Relaxed structures from a DFT study of a vacancy of O next to a vacancy of O in GeO2 (P42/mnm)

They can include metastable forms and reference structures, such as a clean host or a free molecule. Learned potentials proposed many of the starting structures, and made any amorphous part.

A periodic cell (Ge48O94, charge +2), relaxed in HSE06:
142
Lattice="0 8.8155 8.5845 8.8155 0 -8.5845 0 8.8155 -8.5845" pbc="T T T"
O 7.474 7.475 -14.342
O 7.964 5.27 -12.881
Ge 6.609 6.61 -12.87
O 5.27 7.964 -12.881
O 7.968 9.663 -12.903
Ge 6.628 11.003 -12.88
O 5.768 10.157 -11.455
O 7.474 11.864 -11.455
O 7.466 7.467 -11.448
Ge 4.408 8.816 -11.446
O 7.952 5.242 -10.006
Ge 6.61 6.611 -10.011
O 5.242 7.953 -10.006
O 3.546 9.667 -10.01
O 7.962 9.669 -10.017
Ge 6.613 11.018 -10.02
O 5.263 12.368 -10.017
O 7.964 14.086 -10.01
O 5.75 5.75 -8.584
O 7.46 7.461 -8.584
Ge 0 8.816 -8.581
Ge 4.42 8.838 -8.58
O 5.763 10.167 -8.587
O 7.465 11.868 -8.587
Ge 8.793 13.212 -8.58
O 7.502 2.992 -8.535
O 2.991 7.502 -8.535
O 1.341 10.157 -8.55
O 7.474 16.29 -8.55
Ge 6.453 2.363 -7.154
O 5.216 3.6 -7.153
O 3.6 5.216 -7.153
O 7.951 5.244 -7.153
Ge 2.363 6.453 -7.153
Ge 6.612 6.612 -7.153
O 5.244 7.951 -7.153
O 3.566 9.691 -7.153
O 7.962 9.669 -7.153
Ge 2.229 11.044 -7.154
Ge 6.613 11.019 -7.153
O 5.26 12.371 -7.153
O 7.941 14.065 -7.153
Ge 6.587 15.403 -7.154
O 5.824 1.314 -5.772
O 7.502 2.992 -5.772
O 1.314 5.824 -5.772
O 2.992 7.502 -5.772
O 1.341 10.157 -5.757
O 3.066 3.066 -5.723
Ge 4.408 4.408 -5.674
O 5.75 5.75 -5.723
O 7.46 7.461 -5.723
Ge 0 8.816 -5.726
Ge 4.42 8.838 -5.727
O 5.763 10.167 -5.72
O 3.056 11.872 -5.714
O 7.465 11.868 -5.72
Ge 4.408 13.224 -5.722
Ge 8.793 13.212 -5.727
O 5.759 14.575 -5.714
O 3.574 0.864 -4.301
Ge 2.205 2.205 -4.296
O 5.274 3.542 -4.296
O 0.863 3.574 -4.301
O 7.952 5.242 -4.301
O 3.542 5.274 -4.296
Ge 2.187 6.629 -4.295
Ge 6.61 6.611 -4.296
O 0.848 7.968 -4.318
O 5.242 7.953 -4.301
O 3.546 9.667 -4.297
O 7.962 9.669 -4.29
Ge 2.206 11.022 -4.285
Ge 6.613 11.018 -4.287
O 0.851 12.362 -4.297
O 5.263 12.368 -4.29
O 3.552 14.079 -4.29
O 3.06 3.06 -2.867
Ge 0 4.408 -2.861
O 1.341 5.768 -2.87
O 5.756 5.756 -2.867
O 3.048 7.475 -2.87
O 7.466 7.466 -2.859
Ge 0 8.816 -2.852
Ge 4.408 8.816 -2.861
O 1.349 10.165 -2.863
O 5.768 10.157 -2.852
O 3.06 11.876 -2.855
O 7.474 11.864 -2.852
Ge 0 13.224 -2.861
Ge 4.408 13.224 -2.874
O 1.341 14.584 -2.853
O 5.756 14.572 -2.855
O 3.048 16.29 -2.852
Ge 4.408 4.408 -2.849
Ge 2.206 2.207 -1.437
O 0.851 3.546 -1.426
O 3.552 5.264 -1.432
Ge 2.202 6.614 -1.436
Ge 6.609 6.61 -1.437
O 0.853 7.963 -1.433
O 5.27 7.964 -1.426
O 3.574 9.679 -1.421
O 7.968 9.663 -1.404
Ge 2.205 11.021 -1.427
Ge 6.628 11.003 -1.427
O 0.863 12.39 -1.421
O 5.274 12.357 -1.426
O 3.541 14.09 -1.426
Ge 2.187 15.444 -1.427
O 0.848 16.784 -1.404
O 3.056 3.056 -0.008
Ge 0.023 4.42 0.004
Ge 4.408 4.408 0
O 1.351 5.764 -0.003
O 5.759 5.76 -0.008
O 3.052 7.465 -0.003
Ge 0 8.816 0.003
Ge 4.396 8.793 0.004
O 5.824 10.13 0.049
O 1.355 10.171 0.001
O 3.066 11.882 0.001
Ge 4.408 13.224 -0.049
O 1.314 14.64 0.049
O 0.875 3.567 1.431
O 3.555 5.261 1.431
Ge 2.203 6.613 1.431
O 5.249 7.941 1.431
O 0.854 7.962 1.431
O 3.572 9.68 1.431
Ge 2.204 11.019 1.431
O 0.865 12.388 1.431
Ge 0.023 4.42 2.858
O 1.351 5.764 2.864
O 3.052 7.465 2.864
Ge 0 8.816 2.859
Ge 4.396 8.793 2.858
O 1.355 10.171 2.861
Ge 2.202 6.614 4.298
O 0.853 7.963 4.295
Ge 0 8.816 5.714
O 1.35 10.165 5.725

A periodic cell (Ge48O94, charge +1, net moment 1 μB), relaxed in HSE06:
142
Lattice="0 8.8155 8.5845 8.8155 0 -8.5845 0 8.8155 -8.5845" pbc="T T T"
O 7.428 7.44 -14.321
O 7.967 5.266 -12.878
O 8.007 9.624 -12.926
Ge 6.67 10.96 -12.894
O 5.786 10.14 -11.464
O 7.491 11.845 -11.464
O 7.457 7.463 -11.444
Ge 4.407 8.816 -11.446
O 7.953 5.249 -10.007
Ge 6.609 6.612 -10.014
O 5.238 7.947 -10.004
O 3.565 9.676 -10.015
O 7.967 9.664 -10.016
Ge 6.619 11.012 -10.028
O 5.275 12.356 -10.024
O 7.955 14.066 -10.015
Ge 8.693 0.122 -8.558
O 7.489 3.011 -8.557
O 5.748 5.752 -8.583
O 7.459 7.461 -8.582
Ge 4.418 8.837 -8.579
O 1.387 10.191 -8.57
O 5.769 10.16 -8.591
O 7.471 11.862 -8.591
Ge 4.41 13.22 -8.585
Ge 8.793 13.213 -8.579
O 7.44 16.244 -8.57
O 2.987 7.51 -8.529
Ge 6.474 2.341 -7.167
O 5.224 3.591 -7.159
O 7.949 5.246 -7.154
Ge 6.611 6.611 -7.153
O 5.245 7.949 -7.153
O 3.576 9.691 -7.15
O 7.962 9.669 -7.156
Ge 2.233 11.049 -7.153
Ge 6.609 11.021 -7.159
O 5.265 12.366 -7.155
O 7.939 14.054 -7.15
Ge 6.581 15.397 -7.153
O 3.59 5.225 -7.147
Ge 2.34 6.475 -7.14
O 5.828 1.306 -5.778
O 7.51 2.987 -5.778
O 3.066 3.064 -5.723
Ge 4.421 4.395 -5.678
O 5.751 5.749 -5.723
O 1.326 5.805 -5.75
O 3.01 7.49 -5.75
O 7.46 7.46 -5.724
Ge 0.122 8.693 -5.749
Ge 4.419 8.835 -5.724
Ge 8.811 8.82 -5.725
O 1.375 10.202 -5.737
O 5.763 10.167 -5.724
O 3.074 11.894 -5.716
O 7.464 11.868 -5.724
Ge 4.404 13.226 -5.722
Ge 8.795 13.211 -5.724
O 5.737 14.556 -5.716
O 3.577 0.868 -4.303
Ge 2.206 2.203 -4.293
O 5.289 3.526 -4.301
O 0.862 3.566 -4.3
O 7.947 5.238 -4.303
O 3.555 5.26 -4.295
Ge 2.208 6.607 -4.274
Ge 6.612 6.609 -4.293
O 5.249 7.953 -4.3
O 3.549 9.664 -4.293
O 7.958 9.673 -4.297
Ge 2.21 11.03 -4.292
Ge 6.605 11.025 -4.294
O 0.86 12.381 -4.292
O 5.255 12.376 -4.287
O 3.54 14.091 -4.283
Ge 6.601 15.421 -4.292
O 5.25 16.771 -4.292
O 0.885 7.93 -4.239
O 3.065 3.059 -2.867
Ge 0 4.408 -2.861
Ge 4.423 4.393 -2.853
O 1.359 5.744 -2.855
O 5.756 5.75 -2.867
O 3.072 7.456 -2.855
O 7.463 7.457 -2.863
Ge 0.003 8.813 -2.855
Ge 4.407 8.816 -2.861
Ge 8.812 8.818 -2.867
O 1.352 10.174 -2.86
O 5.743 10.175 -2.867
O 3.059 11.881 -2.856
O 7.456 11.887 -2.867
Ge 0 13.223 -2.861
Ge 4.392 13.239 -2.869
O 5.75 14.572 -2.856
O 1.324 14.602 -2.843
O 3.029 16.307 -2.843
O 7.929 9.701 -1.484
Ge 2.214 2.21 -1.431
O 0.848 3.549 -1.429
O 3.56 5.255 -1.436
Ge 2.209 6.606 -1.428
Ge 6.605 6.601 -1.431
O 0.857 7.958 -1.425
O 5.266 7.967 -1.429
O 3.566 9.678 -1.422
Ge 2.203 11.022 -1.429
Ge 6.607 11.024 -1.448
O 0.868 12.393 -1.419
O 5.26 12.371 -1.428
O 3.526 14.105 -1.421
Ge 2.145 15.486 -1.412
O 0.808 16.823 -1.381
O 3.078 3.075 -0.006
Ge 0.019 4.42 0.001
O 5.741 5.738 -0.006
O 1.351 5.763 0.001
O 3.052 7.465 0.001
Ge 0.004 8.811 0.003
Ge 4.396 8.796 0.001
O 5.805 10.141 0.027
O 1.355 10.171 0.002
O 3.064 11.882 0.001
Ge 4.394 13.237 -0.044
O 1.305 14.644 0.056
O 0.875 3.577 1.428
O 3.55 5.265 1.433
Ge 2.205 6.61 1.436
O 5.238 7.94 1.428
O 0.853 7.962 1.434
O 3.569 9.682 1.43
Ge 2.204 11.02 1.431
O 0.866 12.385 1.432
Ge 0.022 4.418 2.857
O 1.344 5.77 2.869
O 3.046 7.471 2.869
Ge 4.397 8.794 2.857
O 1.355 10.17 2.86
Ge 2.196 6.619 4.305
O 0.848 7.967 4.293
O 1.358 10.168 5.722

A periodic cell (Ge48O94), relaxed in HSE06:
142
Lattice="0 8.8155 8.5845 8.8155 0 -8.5845 0 8.8155 -8.5845" pbc="T T T"
O 7.419 7.431 -14.299
O 7.973 5.269 -12.884
O 8.019 9.612 -12.932
Ge 6.68 10.951 -12.901
O 5.784 10.137 -11.458
O 7.494 11.847 -11.458
O 7.455 7.47 -11.447
Ge 4.4 8.809 -11.445
O 7.977 5.285 -10.032
Ge 6.611 6.618 -10.017
O 5.242 7.954 -10.003
O 3.54 9.662 -10.003
O 7.97 9.661 -10.015
Ge 6.623 11.008 -10.03
O 5.274 12.357 -10.018
O 7.969 14.091 -10.003
O 7.435 3.12 -8.644
Ge 8.814 4.427 -8.595
O 5.765 5.749 -8.587
O 7.462 7.467 -8.581
Ge 4.408 8.825 -8.577
O 5.766 10.157 -8.593
O 7.474 11.865 -8.593
Ge 4.413 13.218 -8.59
Ge 8.806 13.223 -8.577
O 3.01 7.49 -8.529
O 1.296 10.16 -8.517
O 7.471 16.335 -8.517
Ge 8.381 0.435 -8.292
Ge 6.638 2.178 -7.211
O 5.294 3.522 -7.168
O 7.961 5.265 -7.153
Ge 2.363 6.453 -7.156
Ge 6.618 6.607 -7.151
O 5.252 7.949 -7.152
O 3.568 9.685 -7.151
Ge 6.615 11.016 -7.167
O 5.266 12.365 -7.168
O 7.946 14.063 -7.151
O 3.62 5.195 -7.148
O 7.963 9.668 -7.149
Ge 2.212 11.04 -7.142
Ge 6.591 15.419 -7.142
O 5.808 1.304 -5.752
O 7.511 3.008 -5.753
O 1.341 5.793 -5.758
O 3.022 7.474 -5.758
Ge 0.167 8.648 -5.767
O 3.076 3.05 -5.723
Ge 4.478 4.338 -5.708
O 5.765 5.739 -5.723
O 7.458 7.463 -5.716
Ge 4.417 8.83 -5.728
Ge 8.811 8.82 -5.701
O 1.384 10.212 -5.714
O 5.762 10.166 -5.733
O 3.075 11.899 -5.723
O 7.465 11.869 -5.733
Ge 4.409 13.223 -5.726
Ge 8.801 13.214 -5.728
O 5.732 14.556 -5.723
O 3.565 0.862 -4.294
Ge 2.212 2.206 -4.285
O 5.301 3.515 -4.286
O 0.867 3.567 -4.305
O 3.577 5.239 -4.314
O 7.953 5.251 -4.294
Ge 2.233 6.582 -4.283
Ge 6.61 6.604 -4.285
O 5.249 7.949 -4.305
O 3.547 9.658 -4.299
O 7.965 9.666 -4.269
Ge 2.209 11.038 -4.291
Ge 6.613 11.019 -4.306
O 0.863 12.387 -4.29
O 5.253 12.379 -4.291
O 3.54 14.091 -4.296
Ge 6.593 15.422 -4.291
O 5.245 16.768 -4.29
O 0.904 7.912 -4.238
O 3.062 3.052 -2.853
Ge 0.003 4.409 -2.87
Ge 4.424 4.391 -2.86
O 1.378 5.73 -2.861
O 5.763 5.753 -2.853
O 3.085 7.438 -2.861
O 7.454 7.47 -2.854
Ge 0.004 8.812 -2.866
Ge 4.407 8.812 -2.87
O 1.345 10.176 -2.863
O 5.734 10.177 -2.891
O 3.053 11.88 -2.86
O 7.454 11.897 -2.891
Ge 0.006 13.231 -2.86
Ge 4.372 13.259 -2.868
O 1.346 14.573 -2.859
O 5.751 14.579 -2.86
O 3.058 16.285 -2.859
Ge 6.579 11.052 -1.482
O 5.248 12.383 -1.467
Ge 2.176 2.185 -1.415
O 0.846 3.549 -1.432
O 3.564 5.251 -1.431
Ge 2.209 6.606 -1.431
Ge 6.631 6.639 -1.415
O 0.859 7.956 -1.431
O 5.266 7.97 -1.432
O 3.53 9.655 -1.447
O 7.909 9.722 -1.446
Ge 2.197 11.02 -1.432
O 0.862 12.389 -1.418
O 3.533 14.098 -1.409
Ge 2.116 15.515 -1.422
O 0.836 16.795 -1.417
O 5.695 10.196 -0.059
O 3.051 3.046 -0.004
O 1.352 5.761 -0.003
O 5.77 5.765 -0.004
O 3.055 7.464 -0.003
Ge 0.006 8.81 0.006
Ge 4.389 8.817 -0.011
O 1.349 10.169 0.003
O 3.067 11.866 -0.002
Ge 4.434 13.197 -0.033
O 1.326 14.621 0.056
O 0.851 3.569 1.421
O 3.555 5.261 1.418
Ge 2.204 6.612 1.433
O 0.852 7.964 1.439
O 5.246 7.965 1.421
O 3.551 9.67 1.431
Ge 2.209 11.013 1.434
O 0.867 12.379 1.433
Ge 0.008 4.408 2.858
O 1.348 5.762 2.86
O 3.054 7.467 2.86
Ge 4.407 8.808 2.858
O 1.352 10.173 2.868
Ge 2.195 6.621 4.298
O 0.853 7.962 4.298
O 1.346 10.177 5.73
Ge 0.024 8.792 5.786

A periodic cell (Ge48O94, charge +2), relaxed in DD-r2SCAN (24.9% exact exchange):
142
Lattice="0 8.7384 8.5328 8.7384 0 -8.5328 0 8.7384 -8.5328" pbc="T T T"
O 7.41 7.411 -14.254
O 7.891 5.226 -12.803
Ge 6.55 6.551 -12.791
O 5.225 7.892 -12.803
O 7.895 9.581 -12.826
Ge 6.57 10.907 -12.8
O 7.402 7.404 -11.378
Ge 4.368 8.739 -11.376
O 5.714 10.065 -11.384
O 7.411 11.762 -11.384
O 7.89 9.587 -9.957
Ge 6.555 10.921 -9.958
O 5.219 12.257 -9.956
O 7.879 5.198 -9.944
Ge 6.552 6.553 -9.95
O 5.197 7.88 -9.944
O 3.512 9.585 -9.949
O 7.891 13.965 -9.949
O 7.438 2.968 -8.482
O 5.696 5.697 -8.531
O 2.967 7.439 -8.482
O 7.397 7.398 -8.531
Ge -0.001 8.739 -8.524
Ge 4.379 8.76 -8.527
O 1.327 10.067 -8.498
O 5.71 10.075 -8.534
O 7.402 11.767 -8.534
Ge 8.716 13.097 -8.527
O 7.41 16.149 -8.498
Ge 6.399 2.338 -7.109
O 5.172 3.566 -7.109
O 3.565 5.173 -7.109
O 7.878 5.2 -7.109
Ge 2.337 6.401 -7.109
Ge 6.554 6.555 -7.109
O 5.199 7.879 -7.109
O 3.532 9.609 -7.109
O 7.889 9.587 -7.109
Ge 2.209 10.948 -7.109
Ge 6.554 10.922 -7.109
O 5.216 12.26 -7.109
O 7.867 13.944 -7.109
Ge 6.528 15.267 -7.109
O 5.77 1.3 -5.736
O 3.04 3.041 -5.688
O 7.438 2.968 -5.736
O 5.696 5.697 -5.688
O 1.299 5.771 -5.736
O 2.967 7.439 -5.736
O 7.397 7.398 -5.688
Ge -0.001 8.738 -5.695
Ge 4.379 8.76 -5.691
O 1.327 10.066 -5.721
O 5.71 10.075 -5.685
O 3.032 11.771 -5.679
O 7.402 11.767 -5.685
Ge 4.368 13.108 -5.687
Ge 8.716 13.097 -5.691
O 5.705 14.444 -5.679
Ge 4.368 4.369 -5.641
O 3.54 0.859 -4.275
Ge 2.185 2.186 -4.269
O 0.858 3.541 -4.275
O 5.23 3.508 -4.27
O 3.507 5.231 -4.27
O 7.879 5.198 -4.275
Ge 2.167 6.571 -4.267
Ge 6.552 6.553 -4.269
O 0.842 7.896 -4.293
O 5.197 7.88 -4.275
O 3.511 9.585 -4.27
O 7.89 9.587 -4.262
Ge 2.186 10.926 -4.259
Ge 6.555 10.921 -4.261
O 0.846 12.251 -4.27
O 5.219 12.257 -4.263
O 3.517 13.959 -4.263
O 1.326 5.715 -2.851
O 3.023 7.412 -2.852
Ge 4.368 13.108 -2.855
O 3.035 3.036 -2.849
Ge -0.001 4.37 -2.843
Ge 4.368 4.369 -2.831
O 5.702 5.703 -2.849
O 7.403 7.403 -2.841
Ge -0.001 8.739 -2.836
Ge 4.368 8.739 -2.843
O 1.334 10.074 -2.845
O 5.714 10.065 -2.835
O 3.035 11.774 -2.837
O 7.411 11.762 -2.835
Ge -0.001 13.108 -2.843
O 5.702 14.441 -2.837
O 1.326 14.454 -2.835
O 3.023 16.151 -2.835
Ge 2.187 2.188 -1.427
O 0.846 3.513 -1.416
O 3.517 5.22 -1.423
Ge 2.182 6.556 -1.425
Ge 6.55 6.551 -1.427
O 0.847 7.891 -1.424
O 5.225 7.892 -1.416
O 3.54 9.597 -1.411
O 7.895 9.581 -1.393
Ge 2.185 10.924 -1.417
Ge 6.57 10.907 -1.419
O 5.23 12.246 -1.416
O 0.858 12.279 -1.411
O 3.507 13.97 -1.416
Ge 2.167 15.309 -1.419
O 0.841 16.635 -1.393
O 3.032 3.033 -0.007
Ge 0.021 4.38 0.005
Ge 4.368 4.37 0
O 1.335 5.711 -0.001
O 5.705 5.706 -0.007
O 3.027 7.403 -0.001
Ge -0.001 8.739 0.003
Ge 4.358 8.717 0.005
O 1.34 10.079 0.002
O 3.04 11.78 0.002
Ge 4.368 13.108 -0.045
O 5.77 10.038 0.05
O 1.299 14.51 0.05
O 0.87 3.533 1.423
O 3.52 5.217 1.423
Ge 2.183 6.555 1.423
O 0.848 7.89 1.423
O 5.205 7.868 1.423
O 3.538 9.599 1.423
Ge 2.183 10.923 1.423
O 0.859 12.277 1.423
Ge 0.021 4.38 2.841
O 1.335 5.711 2.848
O 3.027 7.403 2.848
Ge -0.001 8.739 2.844
Ge 4.358 8.717 2.841
O 1.34 10.079 2.845
Ge 2.182 6.556 4.272
O 0.847 7.891 4.271
Ge -0.001 8.739 5.683
O 1.334 10.074 5.692

A periodic cell (Ge48O94, charge +1, net moment 1 μB), relaxed in DD-r2SCAN (24.9% exact exchange):
142
Lattice="0 8.7384 8.5328 8.7384 0 -8.5328 0 8.7384 -8.5328" pbc="T T T"
O 7.374 7.386 -14.238
O 7.937 9.54 -12.862
O 7.895 5.225 -12.8
Ge 6.612 10.864 -12.817
O 7.395 7.402 -11.377
Ge 4.368 8.739 -11.376
O 5.733 10.048 -11.395
O 7.428 11.743 -11.395
Ge 6.551 6.555 -9.953
O 3.529 9.594 -9.952
O 7.895 9.582 -9.959
Ge 6.562 10.914 -9.966
O 5.231 12.245 -9.961
O 7.883 13.947 -9.952
O 7.882 5.208 -9.947
O 5.195 7.876 -9.943
Ge 8.604 0.134 -8.482
O 7.42 2.996 -8.509
O 5.696 5.7 -8.531
O 2.966 7.446 -8.476
O 7.397 7.399 -8.531
Ge 4.377 8.758 -8.526
O 1.363 10.091 -8.514
O 5.715 10.069 -8.538
O 7.408 11.761 -8.538
Ge 4.371 13.105 -8.533
Ge 8.718 13.1 -8.526
O 7.385 16.113 -8.514
Ge 6.428 2.31 -7.125
O 5.183 3.554 -7.116
O 3.553 5.184 -7.103
O 7.878 5.205 -7.11
Ge 2.309 6.429 -7.094
Ge 6.553 6.554 -7.109
O 5.204 7.879 -7.109
O 3.54 9.608 -7.106
O 7.89 9.587 -7.112
Ge 2.21 10.949 -7.109
Ge 6.553 10.923 -7.115
O 5.22 12.256 -7.111
O 7.869 13.936 -7.106
Ge 6.527 15.266 -7.109
O 5.771 1.293 -5.742
O 3.041 3.039 -5.688
O 7.445 2.967 -5.742
O 1.317 5.743 -5.71
O 5.699 5.697 -5.688
O 2.995 7.421 -5.71
O 7.398 7.398 -5.688
Ge 0.132 8.605 -5.736
Ge 8.733 8.743 -5.686
Ge 4.38 8.756 -5.688
O 1.352 10.103 -5.705
O 5.709 10.075 -5.688
O 3.044 11.788 -5.681
O 7.401 11.767 -5.688
Ge 4.365 13.111 -5.686
Ge 8.72 13.097 -5.688
O 5.689 14.432 -5.681
Ge 4.383 4.355 -5.648
O 3.542 0.863 -4.276
Ge 2.186 2.184 -4.266
O 0.855 3.531 -4.272
O 5.246 3.491 -4.275
O 3.524 5.214 -4.267
O 7.875 5.196 -4.276
Ge 6.554 6.552 -4.266
O 5.207 7.883 -4.272
O 3.513 9.582 -4.267
O 7.886 9.591 -4.265
Ge 2.187 10.93 -4.266
Ge 6.548 10.928 -4.268
O 0.854 12.269 -4.267
O 5.21 12.266 -4.261
O 3.505 13.971 -4.257
Ge 6.546 15.29 -4.266
O 5.207 16.622 -4.267
Ge 2.192 6.546 -4.246
O 0.881 7.857 -4.224
Ge 4.352 13.125 -2.85
O 3.04 3.034 -2.847
Ge -0.001 4.369 -2.843
Ge 4.385 4.353 -2.836
O 1.345 5.69 -2.837
O 5.704 5.698 -2.847
O 3.048 7.393 -2.837
O 7.401 7.396 -2.842
Ge 0.002 8.736 -2.848
Ge 4.368 8.739 -2.843
Ge 8.735 8.741 -2.838
O 1.335 10.081 -2.844
O 5.689 10.084 -2.85
O 3.033 11.779 -2.839
O 7.392 11.787 -2.85
Ge -0.001 13.108 -2.843
O 5.697 14.444 -2.839
O 1.308 14.473 -2.824
O 3.003 16.168 -2.824
O 7.856 9.62 -1.463
Ge 2.191 2.188 -1.421
O 0.842 3.514 -1.419
O 3.526 5.212 -1.425
Ge 2.189 6.549 -1.418
Ge 6.55 6.547 -1.421
O 0.851 7.887 -1.421
O 5.224 7.896 -1.419
O 3.53 9.595 -1.414
Ge 2.183 10.926 -1.42
Ge 6.545 10.932 -1.44
O 0.862 12.282 -1.41
O 5.213 12.263 -1.419
O 3.49 13.986 -1.411
Ge 2.125 15.352 -1.401
O 0.8 16.676 -1.357
O 3.048 3.045 -0.005
Ge 0.017 4.381 0.002
O 1.336 5.71 0.002
O 5.692 5.69 -0.005
O 3.028 7.402 0.002
Ge 0.004 8.734 0
Ge 4.357 8.721 0.002
O 1.339 10.079 0.002
O 5.742 10.056 0.024
O 3.038 11.78 0.002
Ge 4.354 13.122 -0.038
O 1.292 14.51 0.056
O 0.868 3.541 1.419
O 3.517 5.221 1.425
Ge 2.184 6.554 1.429
O 0.847 7.891 1.426
O 5.197 7.87 1.419
O 3.533 9.599 1.423
Ge 2.183 10.923 1.423
O 0.859 12.273 1.424
Ge 0.019 4.378 2.84
Ge 4.36 8.719 2.84
O 1.34 10.078 2.845
O 1.329 5.716 2.852
O 3.022 7.409 2.852
Ge 2.175 6.563 4.28
O 0.842 7.896 4.273
O 1.342 10.075 5.69

A periodic cell (Ge48O94), relaxed in DD-r2SCAN (24.9% exact exchange):
142
Lattice="0 8.7384 8.5328 8.7384 0 -8.5328 0 8.7384 -8.5328" pbc="T T T"
O 7.359 7.377 -14.21
O 7.94 9.537 -12.855
O 7.897 5.229 -12.805
Ge 6.611 10.865 -12.822
O 7.391 7.412 -11.377
Ge 4.359 8.735 -11.374
O 5.727 10.05 -11.385
O 7.427 11.75 -11.385
O 7.903 5.248 -9.971
Ge 6.551 6.563 -9.954
O 7.894 9.582 -9.954
Ge 6.562 10.915 -9.966
O 5.226 12.25 -9.954
O 5.196 7.885 -9.94
O 3.5 9.581 -9.94
O 7.895 13.976 -9.94
O 7.365 3.107 -8.594
Ge 8.731 4.39 -8.542
O 5.711 5.698 -8.533
O 2.987 7.427 -8.474
O 7.396 7.408 -8.528
Ge 4.365 8.75 -8.523
O 1.272 10.067 -8.458
O 5.709 10.069 -8.539
O 7.407 11.767 -8.539
Ge 8.727 13.111 -8.523
O 7.409 16.205 -8.458
Ge 8.315 0.423 -8.213
Ge 6.601 2.138 -7.169
O 5.254 3.484 -7.122
O 3.587 5.151 -7.103
O 7.888 5.226 -7.108
Ge 2.34 6.398 -7.113
Ge 6.558 6.552 -7.105
O 5.206 7.88 -7.106
O 3.53 9.605 -7.106
O 7.888 9.588 -7.103
Ge 2.188 10.945 -7.097
Ge 6.555 10.922 -7.12
O 5.219 12.258 -7.122
O 7.872 13.947 -7.106
Ge 6.532 15.289 -7.097
O 5.747 1.296 -5.712
O 3.049 3.027 -5.686
O 7.443 2.991 -5.712
Ge 4.441 4.298 -5.676
O 1.325 5.743 -5.724
O 5.711 5.689 -5.686
O 2.995 7.413 -5.724
O 7.393 7.405 -5.679
Ge 0.149 8.589 -5.73
Ge 8.731 8.745 -5.661
Ge 4.374 8.755 -5.691
O 1.361 10.117 -5.677
O 5.706 10.077 -5.695
O 3.045 11.796 -5.686
O 7.4 11.77 -5.695
Ge 4.368 13.109 -5.689
Ge 8.721 13.102 -5.691
O 5.68 14.432 -5.686
O 3.526 0.858 -4.265
Ge 2.189 2.189 -4.256
O 0.859 3.537 -4.277
O 5.253 3.485 -4.256
O 3.541 5.197 -4.288
O 7.88 5.212 -4.265
Ge 2.211 6.527 -4.258
Ge 6.55 6.55 -4.256
O 5.201 7.879 -4.277
O 3.509 9.579 -4.272
Ge 2.185 10.942 -4.262
Ge 6.553 10.923 -4.276
O 0.854 12.276 -4.263
O 5.208 12.269 -4.264
O 3.506 13.971 -4.27
Ge 6.535 15.292 -4.262
O 5.201 16.623 -4.263
O 0.891 7.847 -4.224
O 7.89 9.586 -4.238
Ge 0 4.373 -2.85
Ge 4.365 8.738 -2.85
O 5.681 10.085 -2.869
O 7.391 11.795 -2.869
O 3.035 3.031 -2.833
Ge 4.381 4.358 -2.841
O 1.358 5.683 -2.845
O 5.708 5.704 -2.833
O 3.055 7.38 -2.845
O 7.388 7.412 -2.834
Ge 0.001 8.738 -2.85
O 1.326 10.086 -2.844
O 3.024 11.781 -2.84
Ge 0.004 13.117 -2.841
Ge 4.332 13.145 -2.849
O 1.333 14.44 -2.842
O 5.696 14.452 -2.84
O 3.036 16.144 -2.842
Ge 6.522 10.955 -1.467
O 5.202 12.275 -1.459
Ge 2.152 2.167 -1.404
O 0.84 3.519 -1.421
O 3.527 5.212 -1.419
Ge 2.186 6.552 -1.421
Ge 6.571 6.586 -1.404
O 0.851 7.887 -1.423
O 5.219 7.899 -1.421
O 3.491 9.573 -1.438
O 7.841 9.636 -1.416
Ge 2.175 10.926 -1.421
O 0.853 12.28 -1.407
O 3.497 13.979 -1.396
Ge 2.106 15.371 -1.414
O 0.838 16.639 -1.413
O 5.631 10.111 -0.061
O 3.021 3.022 -0.002
Ge 4.371 4.368 -0.004
O 1.334 5.711 -0.001
O 5.716 5.717 -0.002
O 3.028 7.404 -0.001
Ge 0.002 8.736 0.008
Ge 4.348 8.745 -0.009
O 1.33 10.08 0.005
O 3.04 11.765 0
Ge 4.4 13.076 -0.026
O 1.311 14.49 0.058
O 0.842 3.537 1.414
O 3.519 5.219 1.412
Ge 2.181 6.558 1.426
O 0.844 7.894 1.432
O 5.202 7.896 1.414
O 3.512 9.588 1.425
Ge 2.187 10.918 1.428
O 0.858 12.27 1.427
Ge 0.003 4.371 2.844
O 1.332 5.71 2.845
O 3.028 7.407 2.845
Ge 4.367 8.735 2.844
O 1.334 10.084 2.854
Ge 2.173 6.566 4.273
O 0.845 7.893 4.277
O 1.326 10.089 5.699
Ge 0.021 8.717 5.761
